Relaxed structures: Aea2 Si2CN4(100) on F-43m ZnTe(110)

3 cells of Si2CN4(100) on 4 of ZnTe(110), with [01-1] along [1-1-2]; the film is strained by +2.8% and +0.8% in the plane and −1.1% along its normal. The learned potential PET-MAD placed the film on the substrate, for up to three pairs of terminations. DFT then relaxed up to 6 Å on each side of the interface, with the rest of the substrate held and the rest of the film rigid, and the same atoms of each slab alone.

The interface (21 C, 84 N, 42 Si, 36 Te and 36 Zn atoms), relaxed in r2SCAN+rVV10:
219
Lattice="4.303 6.0853 0 -12.909 6.0853 0 0 0 50.4" pbc="T T F"
Te -6.458 4.4 6.83
Te -2.155 4.4 6.83
Te 2.148 4.4 6.83
Te -6.458 10.485 6.83
Zn -8.611 5.62 7.558
Zn -4.308 5.62 7.558
Zn -0.005 5.62 7.558
Zn -8.611 11.705 7.558
Zn -6.456 3.059 9.091
Zn -2.153 3.059 9.091
Zn 2.15 3.059 9.091
Zn -6.456 9.144 9.091
Te -0.003 1.528 9.195
Te -8.609 7.613 9.195
Te -4.306 7.614 9.195
Te -0.003 7.614 9.195
Te -6.454 4.547 11.299
Te -2.151 4.547 11.299
Te 2.152 4.547 11.299
Zn -8.605 6.075 11.342
Zn -4.302 6.075 11.342
Zn 0.001 6.075 11.342
Te -6.454 10.633 11.299
Zn -8.605 12.16 11.342
Te 0 1.521 13.465
Zn -6.454 3.043 13.465
Zn -2.151 3.043 13.465
Zn 2.152 3.043 13.465
Te -8.606 7.607 13.465
Te -4.303 7.607 13.465
Te 0 7.607 13.465
Zn -6.455 9.128 13.465
Zn 0 0 15.617
Te -6.455 4.564 15.617
Te -2.152 4.564 15.617
Te 2.151 4.564 15.617
Zn -8.606 6.085 15.617
Zn -4.303 6.085 15.617
Zn 0 6.085 15.617
Te -6.455 10.649 15.617
Te 0 1.521 17.768
Zn -6.454 3.043 17.768
Zn -2.151 3.043 17.768
Zn 2.152 3.043 17.768
Te -8.606 7.607 17.768
Te -4.303 7.607 17.768
Te 0 7.607 17.768
Zn -6.455 9.128 17.768
Te -2.154 4.59 19.92
Te 2.149 4.591 19.874
Zn -4.327 6.072 19.926
Zn -0.003 6.111 19.939
Te -6.42 10.669 19.86
Zn -8.586 12.153 19.876
Te -6.495 4.529 19.96
Zn -8.614 6.139 19.984
Zn -2.26 8.762 21.804
Zn -10.684 9.001 21.893
Te -0.006 1.574 21.951
Zn -2.081 3.182 22.149
Te 0.065 7.642 22.139
Zn -6.563 9.36 22.118
Te -4.459 7.472 22.176
Te -8.517 7.634 22.152
Zn -8.411 11.809 23.647
Zn -3.959 5.43 23.721
Te 2.216 4.589 23.918
Te -6.21 10.838 24.15
Zn 0.137 6.055 24.301
Te -5.836 3.7 24.53
Te -1.818 4.351 24.451
Zn -8.836 7.082 24.785
N 0.563 6.872 26.028
N -9.177 8.646 26.052
N -6.319 4.798 26.181
Si 2.363 3.522 26.25
N 0.906 2.671 26.447
Si -7.792 5.758 26.39
Si -0.611 8.004 26.393
C -0.115 2.051 26.654
N -2.147 7.388 26.718
N -1.144 1.45 26.826
C -3.032 6.603 26.972
N -8.942 4.723 27.177
N -3.947 5.866 27.216
Si 1.804 6.538 27.183
C -5.726 10.275 27.238
N -6.815 9.761 27.342
Si -5.165 4.697 27.448
N 2.426 4.888 27.36
Si -8.071 8.605 27.353
N -4.465 3.118 27.526
N -7.361 7.033 27.533
N 1.136 6.997 28.749
N -9.008 9 28.789
N -6.016 5.016 28.89
Si -9.671 10.599 28.899
Si -3.789 2.519 29.021
Si -6.715 6.604 29.061
N -8.47 11.768 29.207
C -11.776 6.327 29.432
N -2.561 3.56 29.533
C -1.62 4.314 29.542
N -0.716 5.11 29.557
N -5.511 7.686 29.581
C -4.511 8.358 29.592
N -3.535 9.065 29.614
N -10.812 7.019 29.657
Si -6.39 3.755 30.006
Si 0.778 5.81 29.974
Si -9.331 7.796 29.993
N 2.026 4.618 30.143
N -5.105 2.583 30.154
N -8.034 6.645 30.173
N -6.586 4.612 31.495
N 0.586 6.641 31.495
N -9.454 8.669 31.495
Si 2.165 3.744 31.657
Si -7.876 5.773 31.657
Si -0.704 7.801 31.657
N 0.628 3.087 32.01
N -9.412 5.115 32.01
N -2.24 7.143 32.01
C -0.244 2.262 32.165
C -3.113 6.319 32.165
C -5.981 10.376 32.165
N -1.151 1.485 32.324
N -4.019 5.542 32.324
N -6.888 9.599 32.324
Si -5.321 4.509 32.688
Si 1.851 6.537 32.688
Si -8.19 8.566 32.688
N -4.655 2.913 32.86
N 2.517 4.941 32.86
N -7.523 6.969 32.86
N -6.087 4.944 34.179
N 1.085 6.972 34.179
N -8.955 9.001 34.179
Si -3.888 2.481 34.351
Si -6.757 6.537 34.351
Si -9.626 10.594 34.351
N -2.584 3.512 34.711
N -5.453 7.569 34.711
N -8.322 11.626 34.711
C -1.676 4.289 34.873
C -11.716 6.317 34.873
C -4.544 8.346 34.873
N -0.801 5.114 35.03
N -10.841 7.142 35.03
N -3.67 9.171 35.03
Si -6.438 3.747 35.38
Si 0.734 5.775 35.38
Si -9.306 7.803 35.38
N -5.152 2.583 35.544
N 2.02 4.611 35.544
N -8.02 6.64 35.544
N -6.586 4.612 36.883
N 0.586 6.641 36.883
N -9.454 8.669 36.883
Si 2.165 3.744 37.046
Si -7.876 5.773 37.046
Si -0.704 7.801 37.046
N 0.628 3.087 37.398
N -9.412 5.115 37.398
N -2.24 7.143 37.398
C -0.244 2.262 37.553
C -3.113 6.319 37.553
C -5.981 10.376 37.553
N -1.151 1.485 37.712
N -4.019 5.542 37.712
N -6.888 9.599 37.712
Si -5.321 4.509 38.076
Si 1.851 6.537 38.076
Si -8.19 8.566 38.076
N -4.655 2.913 38.248
N 2.517 4.941 38.248
N -7.523 6.969 38.248
N -6.087 4.947 39.569
N 1.085 6.976 39.569
N -8.955 9.004 39.569
Si -3.867 2.499 39.731
Si -6.736 6.556 39.731
Si -9.604 10.613 39.731
N -2.604 3.609 40.07
N -5.473 7.666 40.07
N -8.341 11.723 40.07
C -1.641 4.29 40.322
C -11.681 6.319 40.322
C -4.509 8.347 40.322
N -0.71 5.014 40.589
N -10.751 7.042 40.589
N -3.579 9.071 40.589
Si -6.386 3.762 40.812
Si 0.786 5.79 40.812
Si -9.255 7.819 40.812
N -5.093 2.599 40.948
N 2.078 4.628 40.948
N -7.962 6.656 40.948
N -6.378 4.743 42.281
N 0.794 6.771 42.281
N -9.246 8.8 42.281
Si 2.43 3.935 42.543
Si -7.61 5.963 42.543
Si -0.439 7.992 42.543
N 1.01 3.056 43.002
N -9.03 5.085 43.002
N -1.859 7.113 43.002
N -1.125 1.934 43.096
C -0.02 2.465 43.051
Si -4.865 4.571 43.063
N -3.994 5.991 43.096
C -2.889 6.522 43.051
Si 2.306 6.599 43.063
Si -7.734 8.628 43.063
N -6.863 10.048 43.096
C -5.757 10.579 43.051
N -4.313 3.145 43.574
N 2.858 5.173 43.574
N -7.182 7.201 43.574

The strained slab of Aea2 Si2CN4(100) alone (21 C, 84 N and 42 Si atoms), relaxed in r2SCAN+rVV10:
147
Lattice="4.303 6.0853 0 -12.909 6.0853 0 0 0 30.72" pbc="T T F"
N -6.887 4.408 6.647
N 0.284 6.436 6.647
N -9.756 8.465 6.647
C -0.526 2.15 7.138
N 0.353 3 7.055
Si 1.971 3.36 7.133
N -9.687 5.028 7.055
Si -8.07 5.388 7.133
C -3.394 6.207 7.138
N -2.516 7.057 7.055
Si -0.898 7.417 7.133
C -6.263 10.264 7.138
N -1.425 1.371 7.214
N -4.293 5.428 7.214
N -7.163 9.485 7.214
Si -5.588 4.384 7.686
Si 1.584 6.412 7.686
Si -8.457 8.44 7.686
N -4.862 2.803 7.945
N 2.309 4.831 7.945
N -7.731 6.86 7.945
N -6.119 4.944 9.28
N 1.052 6.973 9.28
N -8.988 9.001 9.28
Si -3.924 2.49 9.407
Si -6.792 6.547 9.407
Si -9.661 10.604 9.407
N -2.694 3.647 9.618
N -5.562 7.704 9.618
N -8.431 11.761 9.618
C -1.709 4.299 9.885
C -11.75 6.327 9.884
C -4.578 8.356 9.884
N -0.754 4.994 10.137
N -10.794 7.022 10.137
N -3.622 9.051 10.137
Si -6.442 3.749 10.486
Si 0.73 5.777 10.486
Si -9.311 7.806 10.486
N -5.136 2.603 10.651
N 2.035 4.631 10.651
N -8.005 6.66 10.651
N -6.585 4.62 11.982
N 0.586 6.648 11.982
N -9.454 8.676 11.982
Si 2.165 3.751 12.144
Si -7.875 5.78 12.144
Si -0.704 7.808 12.144
N 0.629 3.094 12.497
N -9.412 5.122 12.497
N -2.24 7.15 12.497
C -0.244 2.269 12.652
C -3.112 6.326 12.652
C -5.981 10.383 12.652
N -1.15 1.492 12.811
N -4.019 5.549 12.811
N -6.888 9.606 12.811
Si -5.321 4.516 13.175
Si 1.851 6.545 13.175
Si -8.19 8.573 13.175
N -4.654 2.92 13.347
N 2.517 4.948 13.347
N -7.523 6.976 13.347
N -6.087 4.951 14.666
N 1.085 6.979 14.666
N -8.955 9.008 14.666
Si -3.888 2.488 14.838
Si -6.757 6.545 14.838
Si -9.625 10.601 14.838
N -2.584 3.519 15.198
N -5.453 7.576 15.198
N -8.321 11.633 15.198
C -1.675 4.296 15.36
C -11.716 6.324 15.36
C -4.544 8.353 15.36
N -0.801 5.121 15.517
N -10.841 7.149 15.517
N -3.669 9.178 15.517
Si -6.438 3.753 15.867
Si 0.734 5.782 15.867
Si -9.306 7.81 15.867
N -5.151 2.59 16.031
N 2.021 4.618 16.031
N -8.02 6.647 16.031
N -6.585 4.62 17.37
N 0.586 6.648 17.37
N -9.454 8.676 17.37
Si 2.165 3.751 17.533
Si -7.875 5.78 17.533
Si -0.704 7.808 17.533
N 0.629 3.094 17.885
N -9.412 5.122 17.885
N -2.24 7.15 17.885
C -0.244 2.269 18.04
C -3.112 6.326 18.04
C -5.981 10.383 18.04
N -1.15 1.492 18.199
N -4.019 5.549 18.199
N -6.888 9.606 18.199
Si -5.321 4.516 18.563
Si 1.851 6.545 18.563
Si -8.19 8.573 18.563
N -4.654 2.92 18.735
N 2.517 4.948 18.735
N -7.523 6.976 18.735
N -6.086 4.954 20.056
N 1.085 6.983 20.056
N -8.955 9.011 20.056
Si -3.866 2.506 20.218
Si -6.735 6.563 20.218
Si -9.604 10.62 20.218
N -2.604 3.616 20.557
N -5.472 7.673 20.557
N -8.341 11.73 20.557
C -1.641 4.297 20.809
C -11.681 6.326 20.809
C -4.509 8.354 20.809
N -0.71 5.021 21.076
N -10.75 7.049 21.076
N -3.579 9.078 21.076
Si -6.386 3.769 21.299
Si 0.786 5.797 21.299
Si -9.254 7.826 21.299
N -5.093 2.606 21.435
N 2.078 4.635 21.435
N -7.962 6.663 21.435
N -6.377 4.75 22.767
N 0.794 6.778 22.767
N -9.246 8.807 22.767
Si 2.43 3.942 23.03
Si -7.61 5.97 23.03
Si -0.438 7.999 23.03
C -0.02 2.472 23.538
N 1.01 3.063 23.489
N -9.03 5.092 23.489
C -2.888 6.529 23.538
N -1.858 7.12 23.489
C -5.757 10.586 23.538
N -1.125 1.941 23.582
Si -4.865 4.578 23.55
N -3.994 5.998 23.582
Si 2.307 6.606 23.55
Si -7.734 8.635 23.55
N -6.862 10.055 23.582
N -4.313 3.152 24.061
N 2.859 5.18 24.061
N -7.182 7.208 24.061
